Relaxed structures from a DFT study of an adlayer of atomic C on Ir(111)

They can include metastable forms and reference structures, such as a clean host or a free molecule. Learned potentials proposed many of the starting structures, and made any amorphous part.

A slab (C8Ir96), relaxed in rev-vdW-DF2 with the first 64 atoms held:
104
Lattice="10.9144 0 0 -5.4572 9.4522 0 0 0 27.5" pbc="T T F"
Ir 1.364 0.788 6
Ir 4.093 0.788 6
Ir 6.822 0.788 6
Ir 9.55 0.788 6
Ir 0 3.151 6
Ir 2.729 3.151 6
Ir 5.457 3.151 6
Ir 8.186 3.151 6
Ir -1.364 5.514 6
Ir 1.364 5.514 6
Ir 4.093 5.514 6
Ir 6.822 5.514 6
Ir -2.729 7.877 6
Ir 0 7.877 6
Ir 2.729 7.877 6
Ir 5.457 7.877 6
Ir 0 0 8.228
Ir 2.729 0 8.228
Ir 5.457 0 8.228
Ir 8.186 0 8.228
Ir -1.364 2.363 8.228
Ir 1.364 2.363 8.228
Ir 4.093 2.363 8.228
Ir 6.822 2.363 8.228
Ir -2.729 4.726 8.228
Ir 0 4.726 8.228
Ir 2.729 4.726 8.228
Ir 5.457 4.726 8.228
Ir -4.093 7.089 8.228
Ir -1.364 7.089 8.228
Ir 1.364 7.089 8.228
Ir 4.093 7.089 8.228
Ir 0 1.575 10.456
Ir 2.729 1.575 10.456
Ir 5.457 1.575 10.456
Ir 8.186 1.575 10.456
Ir -1.364 3.938 10.456
Ir 1.364 3.938 10.456
Ir 4.093 3.938 10.456
Ir 6.822 3.938 10.456
Ir -2.729 6.301 10.456
Ir 0 6.301 10.456
Ir 2.729 6.301 10.456
Ir 5.457 6.301 10.456
Ir -4.093 8.665 10.456
Ir -1.364 8.665 10.456
Ir 1.364 8.665 10.456
Ir 4.093 8.665 10.456
Ir 1.364 0.788 12.684
Ir 4.093 0.788 12.684
Ir 6.822 0.788 12.684
Ir 9.55 0.788 12.684
Ir 0 3.151 12.684
Ir 2.729 3.151 12.684
Ir 5.457 3.151 12.684
Ir 8.186 3.151 12.684
Ir -1.364 5.514 12.684
Ir 1.364 5.514 12.684
Ir 4.093 5.514 12.684
Ir 6.822 5.514 12.684
Ir -2.729 7.877 12.684
Ir 0 7.877 12.684
Ir 2.729 7.877 12.684
Ir 5.457 7.877 12.684
Ir 5.448 0 14.919
Ir 10.905 -0.001 14.919
Ir -1.36 2.36 14.87
Ir 1.386 2.362 14.918
Ir 4.097 2.36 14.87
Ir 6.843 2.362 14.919
Ir -2.723 4.724 14.87
Ir -0.009 4.726 14.919
Ir 2.734 4.724 14.87
Ir 5.448 4.726 14.919
Ir -4.072 7.088 14.918
Ir -1.361 7.086 14.87
Ir 1.385 7.088 14.918
Ir 4.097 7.086 14.87
Ir 2.734 9.45 14.87
Ir -2.723 9.45 14.87
Ir 0.057 1.558 17.141
Ir 5.514 1.557 17.142
Ir 1.331 3.913 17.144
Ir 6.788 3.913 17.144
Ir 0.057 6.284 17.142
Ir 5.514 6.283 17.141
Ir -4.127 8.639 17.144
Ir 1.331 8.638 17.145
Ir 2.723 1.561 17.24
Ir 8.18 1.561 17.241
Ir -1.334 3.93 17.236
Ir 4.123 3.93 17.235
Ir -2.734 6.288 17.24
Ir 2.723 6.287 17.24
Ir -1.334 8.656 17.235
Ir 4.123 8.655 17.236
C -1.229 2.296 18.329
C 4.23 2.297 18.329
C 2.611 4.657 18.33
C 8.069 4.657 18.33
C -1.228 7.024 18.329
C 4.23 7.022 18.329
C -2.847 9.384 18.33
C 2.611 9.383 18.331

A slab (C10Ir96), relaxed in rev-vdW-DF2 with the first 64 atoms held:
106
Lattice="10.9144 0 0 -5.4572 9.4522 0 0 0 27.5" pbc="T T F"
Ir 1.364 0.788 6
Ir 4.093 0.788 6
Ir 6.822 0.788 6
Ir 9.55 0.788 6
Ir 0 3.151 6
Ir 2.729 3.151 6
Ir 5.457 3.151 6
Ir 8.186 3.151 6
Ir -1.364 5.514 6
Ir 1.364 5.514 6
Ir 4.093 5.514 6
Ir 6.822 5.514 6
Ir -2.729 7.877 6
Ir 0 7.877 6
Ir 2.729 7.877 6
Ir 5.457 7.877 6
Ir 0 0 8.228
Ir 2.729 0 8.228
Ir 5.457 0 8.228
Ir 8.186 0 8.228
Ir -1.364 2.363 8.228
Ir 1.364 2.363 8.228
Ir 4.093 2.363 8.228
Ir 6.822 2.363 8.228
Ir -2.729 4.726 8.228
Ir 0 4.726 8.228
Ir 2.729 4.726 8.228
Ir 5.457 4.726 8.228
Ir -4.093 7.089 8.228
Ir -1.364 7.089 8.228
Ir 1.364 7.089 8.228
Ir 4.093 7.089 8.228
Ir 0 1.575 10.456
Ir 2.729 1.575 10.456
Ir 5.457 1.575 10.456
Ir 8.186 1.575 10.456
Ir -1.364 3.938 10.456
Ir 1.364 3.938 10.456
Ir 4.093 3.938 10.456
Ir 6.822 3.938 10.456
Ir -2.729 6.301 10.456
Ir 0 6.301 10.456
Ir 2.729 6.301 10.456
Ir 5.457 6.301 10.456
Ir -4.093 8.665 10.456
Ir -1.364 8.665 10.456
Ir 1.364 8.665 10.456
Ir 4.093 8.665 10.456
Ir 1.364 0.788 12.684
Ir 4.093 0.788 12.684
Ir 6.822 0.788 12.684
Ir 9.55 0.788 12.684
Ir 0 3.151 12.684
Ir 2.729 3.151 12.684
Ir 5.457 3.151 12.684
Ir 8.186 3.151 12.684
Ir -1.364 5.514 12.684
Ir 1.364 5.514 12.684
Ir 4.093 5.514 12.684
Ir 6.822 5.514 12.684
Ir -2.729 7.877 12.684
Ir 0 7.877 12.684
Ir 2.729 7.877 12.684
Ir 5.457 7.877 12.684
Ir 5.464 -0.001 14.866
Ir 8.192 0 14.89
Ir -1.351 2.357 14.934
Ir 1.358 2.366 14.859
Ir 4.095 2.364 14.869
Ir 6.829 2.358 14.932
Ir -2.716 4.726 14.926
Ir -0.001 4.726 14.877
Ir 2.715 4.73 14.87
Ir 5.456 4.731 14.901
Ir -1.354 7.082 14.871
Ir 1.355 7.102 14.916
Ir 4.095 7.101 14.87
Ir 6.822 7.081 14.893
Ir -2.716 9.443 14.89
Ir 5.449 9.445 14.884
Ir 2.788 1.539 17.105
Ir 4.089 3.927 17.146
Ir 2.703 6.237 17.11
Ir -4.035 8.641 17.117
Ir 0.06 1.564 17.23
Ir 1.46 3.942 17.193
Ir 0.037 6.322 17.218
Ir -1.398 8.693 17.199
Ir 1.352 8.658 17.216
Ir 8.239 1.545 17.298
Ir 5.446 1.594 17.262
Ir -1.288 3.925 17.298
Ir 5.46 6.247 17.254
Ir -2.731 6.304 17.27
Ir 4.114 8.609 17.261
Ir 6.855 3.889 17.437
C 1.55 2.302 18.313
C 3.972 6.873 18.347
C -5.263 9.386 18.327
C 5.43 0.03 18.378
C 5.219 3.162 18.441
C 0.101 4.737 18.373
C -1.367 7.11 18.363
C 2.695 9.441 18.418
C 8.357 3.084 18.479
C 6.821 5.638 18.466

A slab (C10Ir96), relaxed in rev-vdW-DF2 with the first 64 atoms held:
106
Lattice="10.9144 0 0 -5.4572 9.4522 0 0 0 27.5" pbc="T T F"
Ir 1.364 0.788 6
Ir 4.093 0.788 6
Ir 6.822 0.788 6
Ir 9.55 0.788 6
Ir 0 3.151 6
Ir 2.729 3.151 6
Ir 5.457 3.151 6
Ir 8.186 3.151 6
Ir -1.364 5.514 6
Ir 1.364 5.514 6
Ir 4.093 5.514 6
Ir 6.822 5.514 6
Ir -2.729 7.877 6
Ir 0 7.877 6
Ir 2.729 7.877 6
Ir 5.457 7.877 6
Ir 0 0 8.228
Ir 2.729 0 8.228
Ir 5.457 0 8.228
Ir 8.186 0 8.228
Ir -1.364 2.363 8.228
Ir 1.364 2.363 8.228
Ir 4.093 2.363 8.228
Ir 6.822 2.363 8.228
Ir -2.729 4.726 8.228
Ir 0 4.726 8.228
Ir 2.729 4.726 8.228
Ir 5.457 4.726 8.228
Ir -4.093 7.089 8.228
Ir -1.364 7.089 8.228
Ir 1.364 7.089 8.228
Ir 4.093 7.089 8.228
Ir 0 1.575 10.456
Ir 2.729 1.575 10.456
Ir 5.457 1.575 10.456
Ir 8.186 1.575 10.456
Ir -1.364 3.938 10.456
Ir 1.364 3.938 10.456
Ir 4.093 3.938 10.456
Ir 6.822 3.938 10.456
Ir -2.729 6.301 10.456
Ir 0 6.301 10.456
Ir 2.729 6.301 10.456
Ir 5.457 6.301 10.456
Ir -4.093 8.665 10.456
Ir -1.364 8.665 10.456
Ir 1.364 8.665 10.456
Ir 4.093 8.665 10.456
Ir 1.364 0.788 12.684
Ir 4.093 0.788 12.684
Ir 6.822 0.788 12.684
Ir 9.55 0.788 12.684
Ir 0 3.151 12.684
Ir 2.729 3.151 12.684
Ir 5.457 3.151 12.684
Ir 8.186 3.151 12.684
Ir -1.364 5.514 12.684
Ir 1.364 5.514 12.684
Ir 4.093 5.514 12.684
Ir 6.822 5.514 12.684
Ir -2.729 7.877 12.684
Ir 0 7.877 12.684
Ir 2.729 7.877 12.684
Ir 5.457 7.877 12.684
Ir 1.371 2.361 14.877
Ir 4.098 2.353 14.879
Ir 6.825 2.354 14.892
Ir 9.548 2.362 14.9
Ir -2.719 4.736 14.906
Ir 0.004 4.725 14.865
Ir 2.733 4.723 14.895
Ir 5.462 4.732 14.917
Ir -1.358 7.088 14.876
Ir 1.36 7.097 14.916
Ir 4.102 7.099 14.877
Ir 6.818 7.091 14.877
Ir -2.724 9.426 14.902
Ir 0.007 9.448 14.87
Ir 2.735 9.447 14.891
Ir 5.453 9.44 14.88
Ir 0.033 1.637 17.099
Ir 2.699 6.282 17.125
Ir 2.728 1.572 17.18
Ir 1.428 3.929 17.243
Ir -2.71 6.279 17.178
Ir 0.056 6.311 17.212
Ir 5.451 6.263 17.206
Ir -4.037 8.699 17.243
Ir -1.387 8.723 17.192
Ir 1.338 8.674 17.215
Ir 5.466 1.648 17.259
Ir 8.199 1.609 17.274
Ir -1.305 3.952 17.27
Ir 4.098 3.971 17.312
Ir 6.837 3.984 17.327
Ir 4.101 8.684 17.286
C 0.088 0.229 18.318
C 3.971 6.945 18.328
C -4.078 7.07 18.325
C -1.349 7.107 18.313
C 5.412 0.069 18.359
C 8.12 0.055 18.4
C 2.714 2.99 18.427
C 8.268 3.165 18.429
C 0.082 4.719 18.402
C 5.464 3.17 18.479

A slab (C10Ir96), relaxed in rev-vdW-DF2 with the first 64 atoms held:
106
Lattice="10.9144 0 0 -5.4572 9.4522 0 0 0 27.5" pbc="T T F"
Ir 1.364 0.788 6
Ir 4.093 0.788 6
Ir 6.822 0.788 6
Ir 9.55 0.788 6
Ir 0 3.151 6
Ir 2.729 3.151 6
Ir 5.457 3.151 6
Ir 8.186 3.151 6
Ir -1.364 5.514 6
Ir 1.364 5.514 6
Ir 4.093 5.514 6
Ir 6.822 5.514 6
Ir -2.729 7.877 6
Ir 0 7.877 6
Ir 2.729 7.877 6
Ir 5.457 7.877 6
Ir 0 0 8.228
Ir 2.729 0 8.228
Ir 5.457 0 8.228
Ir 8.186 0 8.228
Ir -1.364 2.363 8.228
Ir 1.364 2.363 8.228
Ir 4.093 2.363 8.228
Ir 6.822 2.363 8.228
Ir -2.729 4.726 8.228
Ir 0 4.726 8.228
Ir 2.729 4.726 8.228
Ir 5.457 4.726 8.228
Ir -4.093 7.089 8.228
Ir -1.364 7.089 8.228
Ir 1.364 7.089 8.228
Ir 4.093 7.089 8.228
Ir 0 1.575 10.456
Ir 2.729 1.575 10.456
Ir 5.457 1.575 10.456
Ir 8.186 1.575 10.456
Ir -1.364 3.938 10.456
Ir 1.364 3.938 10.456
Ir 4.093 3.938 10.456
Ir 6.822 3.938 10.456
Ir -2.729 6.301 10.456
Ir 0 6.301 10.456
Ir 2.729 6.301 10.456
Ir 5.457 6.301 10.456
Ir -4.093 8.665 10.456
Ir -1.364 8.665 10.456
Ir 1.364 8.665 10.456
Ir 4.093 8.665 10.456
Ir 1.364 0.788 12.684
Ir 4.093 0.788 12.684
Ir 6.822 0.788 12.684
Ir 9.55 0.788 12.684
Ir 0 3.151 12.684
Ir 2.729 3.151 12.684
Ir 5.457 3.151 12.684
Ir 8.186 3.151 12.684
Ir -1.364 5.514 12.684
Ir 1.364 5.514 12.684
Ir 4.093 5.514 12.684
Ir 6.822 5.514 12.684
Ir -2.729 7.877 12.684
Ir 0 7.877 12.684
Ir 2.729 7.877 12.684
Ir 5.457 7.877 12.684
Ir -1.364 2.364 14.899
Ir 1.37 2.361 14.876
Ir 4.095 2.361 14.878
Ir 6.836 2.366 14.898
Ir -2.72 4.74 14.918
Ir 0.004 4.726 14.874
Ir 2.737 4.723 14.903
Ir 5.461 4.734 14.889
Ir -1.355 7.084 14.875
Ir 1.358 7.097 14.915
Ir 4.105 7.091 14.897
Ir 6.811 7.084 14.89
Ir -2.728 9.421 14.894
Ir 0.001 9.447 14.857
Ir 2.738 9.444 14.884
Ir 5.451 9.443 14.879
Ir 0.031 1.64 17.1
Ir 5.466 1.615 17.099
Ir 2.698 6.301 17.139
Ir 2.733 1.555 17.183
Ir -2.695 6.304 17.196
Ir 0.064 6.308 17.228
Ir -4.049 8.708 17.228
Ir -1.386 8.715 17.193
Ir 1.341 8.666 17.21
Ir 8.192 1.611 17.282
Ir 1.428 3.928 17.261
Ir 4.095 3.886 17.286
Ir 6.846 3.921 17.296
Ir -1.307 3.95 17.292
Ir 5.455 6.263 17.281
Ir 4.093 8.697 17.291
C 0.081 0.242 18.325
C 5.412 0.195 18.315
C -1.325 7.129 18.339
C 8.089 0.06 18.414
C 2.748 2.973 18.432
C 0.085 4.717 18.416
C 3.896 7.002 18.37
C -4.021 7.132 18.359
C 8.254 3.168 18.453
C 5.453 4.588 18.456

A slab (C10Ir96), relaxed in rev-vdW-DF2 with the first 64 atoms held:
106
Lattice="10.9144 0 0 -5.4572 9.4522 0 0 0 27.5" pbc="T T F"
Ir 1.364 0.788 6
Ir 4.093 0.788 6
Ir 6.822 0.788 6
Ir 9.55 0.788 6
Ir 0 3.151 6
Ir 2.729 3.151 6
Ir 5.457 3.151 6
Ir 8.186 3.151 6
Ir -1.364 5.514 6
Ir 1.364 5.514 6
Ir 4.093 5.514 6
Ir 6.822 5.514 6
Ir -2.729 7.877 6
Ir 0 7.877 6
Ir 2.729 7.877 6
Ir 5.457 7.877 6
Ir 0 0 8.228
Ir 2.729 0 8.228
Ir 5.457 0 8.228
Ir 8.186 0 8.228
Ir -1.364 2.363 8.228
Ir 1.364 2.363 8.228
Ir 4.093 2.363 8.228
Ir 6.822 2.363 8.228
Ir -2.729 4.726 8.228
Ir 0 4.726 8.228
Ir 2.729 4.726 8.228
Ir 5.457 4.726 8.228
Ir -4.093 7.089 8.228
Ir -1.364 7.089 8.228
Ir 1.364 7.089 8.228
Ir 4.093 7.089 8.228
Ir 0 1.575 10.456
Ir 2.729 1.575 10.456
Ir 5.457 1.575 10.456
Ir 8.186 1.575 10.456
Ir -1.364 3.938 10.456
Ir 1.364 3.938 10.456
Ir 4.093 3.938 10.456
Ir 6.822 3.938 10.456
Ir -2.729 6.301 10.456
Ir 0 6.301 10.456
Ir 2.729 6.301 10.456
Ir 5.457 6.301 10.456
Ir -4.093 8.665 10.456
Ir -1.364 8.665 10.456
Ir 1.364 8.665 10.456
Ir 4.093 8.665 10.456
Ir 1.364 0.788 12.684
Ir 4.093 0.788 12.684
Ir 6.822 0.788 12.684
Ir 9.55 0.788 12.684
Ir 0 3.151 12.684
Ir 2.729 3.151 12.684
Ir 5.457 3.151 12.684
Ir 8.186 3.151 12.684
Ir -1.364 5.514 12.684
Ir 1.364 5.514 12.684
Ir 4.093 5.514 12.684
Ir 6.822 5.514 12.684
Ir -2.729 7.877 12.684
Ir 0 7.877 12.684
Ir 2.729 7.877 12.684
Ir 5.457 7.877 12.684
Ir -1.363 2.365 14.902
Ir 1.372 2.367 14.896
Ir 4.094 2.365 14.902
Ir 6.83 2.367 14.896
Ir -2.72 4.726 14.904
Ir 0.002 4.731 14.87
Ir 2.738 4.726 14.904
Ir 5.459 4.731 14.87
Ir -1.359 7.092 14.879
Ir 1.356 7.093 14.913
Ir 4.098 7.092 14.879
Ir 6.813 7.093 14.913
Ir -2.726 9.447 14.881
Ir -0.004 9.445 14.877
Ir 2.731 9.447 14.881
Ir 5.453 9.445 14.877
Ir 0.028 1.593 17.121
Ir 5.485 1.593 17.121
Ir -2.745 6.293 17.136
Ir 2.712 6.293 17.136
Ir 0.036 6.291 17.221
Ir 5.493 6.291 17.221
Ir -4.099 8.64 17.211
Ir 1.359 8.64 17.211
Ir -1.366 8.664 17.239
Ir 4.091 8.664 17.239
Ir 2.737 1.584 17.287
Ir 8.194 1.584 17.287
Ir -1.309 3.906 17.28
Ir 1.425 3.93 17.272
Ir 4.148 3.906 17.28
Ir 6.882 3.93 17.272
C 0.031 0.181 18.34
C 5.488 0.181 18.34
C -1.484 6.962 18.342
C 3.974 6.962 18.342
C 2.658 0.03 18.418
C 8.115 0.03 18.418
C 0.06 4.713 18.406
C 5.517 4.713 18.406
C 2.79 3.147 18.458
C 8.247 3.147 18.458

A slab (C12Ir96), relaxed in rev-vdW-DF2 with the first 64 atoms held:
108
Lattice="10.9144 0 0 -5.4572 9.4522 0 0 0 27.5" pbc="T T F"
Ir 1.364 0.788 6
Ir 4.093 0.788 6
Ir 6.822 0.788 6
Ir 9.55 0.788 6
Ir 0 3.151 6
Ir 2.729 3.151 6
Ir 5.457 3.151 6
Ir 8.186 3.151 6
Ir -1.364 5.514 6
Ir 1.364 5.514 6
Ir 4.093 5.514 6
Ir 6.822 5.514 6
Ir -2.729 7.877 6
Ir 0 7.877 6
Ir 2.729 7.877 6
Ir 5.457 7.877 6
Ir 0 0 8.228
Ir 2.729 0 8.228
Ir 5.457 0 8.228
Ir 8.186 0 8.228
Ir -1.364 2.363 8.228
Ir 1.364 2.363 8.228
Ir 4.093 2.363 8.228
Ir 6.822 2.363 8.228
Ir -2.729 4.726 8.228
Ir 0 4.726 8.228
Ir 2.729 4.726 8.228
Ir 5.457 4.726 8.228
Ir -4.093 7.089 8.228
Ir -1.364 7.089 8.228
Ir 1.364 7.089 8.228
Ir 4.093 7.089 8.228
Ir 0 1.575 10.456
Ir 2.729 1.575 10.456
Ir 5.457 1.575 10.456
Ir 8.186 1.575 10.456
Ir -1.364 3.938 10.456
Ir 1.364 3.938 10.456
Ir 4.093 3.938 10.456
Ir 6.822 3.938 10.456
Ir -2.729 6.301 10.456
Ir 0 6.301 10.456
Ir 2.729 6.301 10.456
Ir 5.457 6.301 10.456
Ir -4.093 8.665 10.456
Ir -1.364 8.665 10.456
Ir 1.364 8.665 10.456
Ir 4.093 8.665 10.456
Ir 1.364 0.788 12.684
Ir 4.093 0.788 12.684
Ir 6.822 0.788 12.684
Ir 9.55 0.788 12.684
Ir 0 3.151 12.684
Ir 2.729 3.151 12.684
Ir 5.457 3.151 12.684
Ir 8.186 3.151 12.684
Ir -1.364 5.514 12.684
Ir 1.364 5.514 12.684
Ir 4.093 5.514 12.684
Ir 6.822 5.514 12.684
Ir -2.729 7.877 12.684
Ir 0 7.877 12.684
Ir 2.729 7.877 12.684
Ir 5.457 7.877 12.684
Ir 8.185 -0.001 14.868
Ir -1.357 2.358 14.911
Ir 1.369 2.369 14.872
Ir 4.091 2.354 14.913
Ir 6.824 2.358 14.915
Ir -2.723 4.726 14.914
Ir 0 4.727 14.868
Ir 2.733 4.724 14.869
Ir 5.458 4.725 14.914
Ir -4.087 7.095 14.913
Ir -1.358 7.088 14.869
Ir 1.369 7.086 14.905
Ir 4.097 7.086 14.869
Ir -2.72 9.447 14.87
Ir 0.004 9.447 14.869
Ir 5.455 9.445 14.872
Ir -0.013 1.582 17.224
Ir 2.739 1.58 17.223
Ir 1.371 3.955 17.185
Ir 0.027 6.315 17.197
Ir 2.72 6.306 17.188
Ir 1.365 8.633 17.197
Ir 4.081 8.649 17.185
Ir -4.092 8.652 17.223
Ir -1.351 8.656 17.187
Ir 5.45 1.554 17.277
Ir 8.195 1.553 17.275
Ir -1.341 3.941 17.275
Ir 4.086 3.929 17.276
Ir -2.715 6.317 17.277
Ir 5.461 6.311 17.276
Ir 6.829 3.933 17.419
C 0.016 0.014 18.373
C 2.702 0.015 18.382
C 5.508 0.016 18.41
C 8.128 0.016 18.412
C 1.36 2.341 18.373
C -0.044 4.767 18.412
C 2.781 4.756 18.404
C -1.353 7.037 18.41
C 4.092 7.028 18.404
C 5.351 3.074 18.468
C 8.328 3.068 18.462
C 6.834 5.643 18.468

A slab (C12Ir96), relaxed in rev-vdW-DF2 with the first 64 atoms held:
108
Lattice="10.9144 0 0 -5.4572 9.4522 0 0 0 27.5" pbc="T T F"
Ir 1.364 0.788 6
Ir 4.093 0.788 6
Ir 6.822 0.788 6
Ir 9.55 0.788 6
Ir 0 3.151 6
Ir 2.729 3.151 6
Ir 5.457 3.151 6
Ir 8.186 3.151 6
Ir -1.364 5.514 6
Ir 1.364 5.514 6
Ir 4.093 5.514 6
Ir 6.822 5.514 6
Ir -2.729 7.877 6
Ir 0 7.877 6
Ir 2.729 7.877 6
Ir 5.457 7.877 6
Ir 0 0 8.228
Ir 2.729 0 8.228
Ir 5.457 0 8.228
Ir 8.186 0 8.228
Ir -1.364 2.363 8.228
Ir 1.364 2.363 8.228
Ir 4.093 2.363 8.228
Ir 6.822 2.363 8.228
Ir -2.729 4.726 8.228
Ir 0 4.726 8.228
Ir 2.729 4.726 8.228
Ir 5.457 4.726 8.228
Ir -4.093 7.089 8.228
Ir -1.364 7.089 8.228
Ir 1.364 7.089 8.228
Ir 4.093 7.089 8.228
Ir 0 1.575 10.456
Ir 2.729 1.575 10.456
Ir 5.457 1.575 10.456
Ir 8.186 1.575 10.456
Ir -1.364 3.938 10.456
Ir 1.364 3.938 10.456
Ir 4.093 3.938 10.456
Ir 6.822 3.938 10.456
Ir -2.729 6.301 10.456
Ir 0 6.301 10.456
Ir 2.729 6.301 10.456
Ir 5.457 6.301 10.456
Ir -4.093 8.665 10.456
Ir -1.364 8.665 10.456
Ir 1.364 8.665 10.456
Ir 4.093 8.665 10.456
Ir 1.364 0.788 12.684
Ir 4.093 0.788 12.684
Ir 6.822 0.788 12.684
Ir 9.55 0.788 12.684
Ir 0 3.151 12.684
Ir 2.729 3.151 12.684
Ir 5.457 3.151 12.684
Ir 8.186 3.151 12.684
Ir -1.364 5.514 12.684
Ir 1.364 5.514 12.684
Ir 4.093 5.514 12.684
Ir 6.822 5.514 12.684
Ir -2.729 7.877 12.684
Ir 0 7.877 12.684
Ir 2.729 7.877 12.684
Ir 5.457 7.877 12.684
Ir -1.366 2.367 14.881
Ir 1.371 2.378 14.871
Ir 4.085 2.353 14.909
Ir 6.822 2.353 14.903
Ir -2.72 4.727 14.896
Ir 0.011 4.735 14.887
Ir 2.728 4.731 14.891
Ir 5.456 4.724 14.903
Ir -4.089 7.084 14.882
Ir -1.349 7.09 14.89
Ir 1.37 7.088 14.906
Ir 4.083 7.08 14.871
Ir -2.711 9.445 14.87
Ir 0.006 9.44 14.89
Ir 2.72 9.441 14.872
Ir 5.445 9.441 14.881
Ir -0.027 1.538 17.105
Ir -4.129 8.653 17.108
Ir 2.708 1.556 17.201
Ir 8.219 1.607 17.232
Ir 1.36 3.911 17.239
Ir 5.524 6.312 17.24
Ir -1.38 8.665 17.241
Ir 4.164 8.703 17.214
Ir 5.434 1.559 17.274
Ir -1.351 3.943 17.261
Ir 4.081 3.908 17.272
Ir -2.708 6.305 17.265
Ir 0.02 6.304 17.291
Ir 2.791 6.298 17.28
Ir 1.397 8.693 17.283
Ir 6.817 3.927 17.365
C 1.221 2.198 18.339
C -2.942 9.409 18.347
C 8.319 0.096 18.404
C 4.256 7.159 18.401
C 5.429 0.075 18.462
C 5.371 3.084 18.463
C 8.31 3.094 18.467
C -0.063 4.661 18.469
C 2.788 4.656 18.45
C 6.852 5.615 18.47
C -1.448 7.069 18.472
C 1.408 7.105 18.49

A slab (C12Ir96), relaxed in rev-vdW-DF2 with the first 64 atoms held:
108
Lattice="10.9144 0 0 -5.4572 9.4522 0 0 0 27.5" pbc="T T F"
Ir 1.364 0.788 6
Ir 4.093 0.788 6
Ir 6.822 0.788 6
Ir 9.55 0.788 6
Ir 0 3.151 6
Ir 2.729 3.151 6
Ir 5.457 3.151 6
Ir 8.186 3.151 6
Ir -1.364 5.514 6
Ir 1.364 5.514 6
Ir 4.093 5.514 6
Ir 6.822 5.514 6
Ir -2.729 7.877 6
Ir 0 7.877 6
Ir 2.729 7.877 6
Ir 5.457 7.877 6
Ir 0 0 8.228
Ir 2.729 0 8.228
Ir 5.457 0 8.228
Ir 8.186 0 8.228
Ir -1.364 2.363 8.228
Ir 1.364 2.363 8.228
Ir 4.093 2.363 8.228
Ir 6.822 2.363 8.228
Ir -2.729 4.726 8.228
Ir 0 4.726 8.228
Ir 2.729 4.726 8.228
Ir 5.457 4.726 8.228
Ir -4.093 7.089 8.228
Ir -1.364 7.089 8.228
Ir 1.364 7.089 8.228
Ir 4.093 7.089 8.228
Ir 0 1.575 10.456
Ir 2.729 1.575 10.456
Ir 5.457 1.575 10.456
Ir 8.186 1.575 10.456
Ir -1.364 3.938 10.456
Ir 1.364 3.938 10.456
Ir 4.093 3.938 10.456
Ir 6.822 3.938 10.456
Ir -2.729 6.301 10.456
Ir 0 6.301 10.456
Ir 2.729 6.301 10.456
Ir 5.457 6.301 10.456
Ir -4.093 8.665 10.456
Ir -1.364 8.665 10.456
Ir 1.364 8.665 10.456
Ir 4.093 8.665 10.456
Ir 1.364 0.788 12.684
Ir 4.093 0.788 12.684
Ir 6.822 0.788 12.684
Ir 9.55 0.788 12.684
Ir 0 3.151 12.684
Ir 2.729 3.151 12.684
Ir 5.457 3.151 12.684
Ir 8.186 3.151 12.684
Ir -1.364 5.514 12.684
Ir 1.364 5.514 12.684
Ir 4.093 5.514 12.684
Ir 6.822 5.514 12.684
Ir -2.729 7.877 12.684
Ir 0 7.877 12.684
Ir 2.729 7.877 12.684
Ir 5.457 7.877 12.684
Ir 10.91 0.004 14.885
Ir -1.359 2.366 14.885
Ir 1.368 2.373 14.872
Ir 4.082 2.353 14.905
Ir 6.823 2.357 14.896
Ir -2.72 4.727 14.898
Ir 0.006 4.729 14.895
Ir 2.726 4.729 14.883
Ir 5.457 4.724 14.901
Ir -1.349 7.087 14.889
Ir 1.367 7.08 14.891
Ir 4.088 7.078 14.859
Ir 6.821 7.085 14.887
Ir -2.716 9.448 14.87
Ir -0.003 9.442 14.866
Ir 2.714 9.445 14.904
Ir -4.123 8.649 17.112
Ir 2.703 1.562 17.192
Ir 5.451 1.6 17.235
Ir 1.346 3.921 17.239
Ir 2.78 6.305 17.226
Ir -1.376 8.677 17.228
Ir 1.38 8.688 17.213
Ir 4.105 8.681 17.227
Ir 8.17 1.531 17.307
Ir -0.033 1.552 17.261
Ir -1.406 3.906 17.27
Ir 4.075 3.916 17.271
Ir 6.794 3.934 17.345
Ir -2.737 6.295 17.267
Ir -0.012 6.287 17.282
Ir 5.494 6.332 17.252
C -2.933 9.393 18.339
C 5.496 0.074 18.385
C 1.344 2.267 18.402
C -0.105 4.662 18.441
C 2.789 4.687 18.434
C 1.405 7.176 18.401
C 4.207 7.166 18.419
C 9.589 0.745 18.469
C 5.349 3.083 18.48
C 8.233 3.089 18.478
C 6.82 5.621 18.474
C -1.463 7.077 18.455
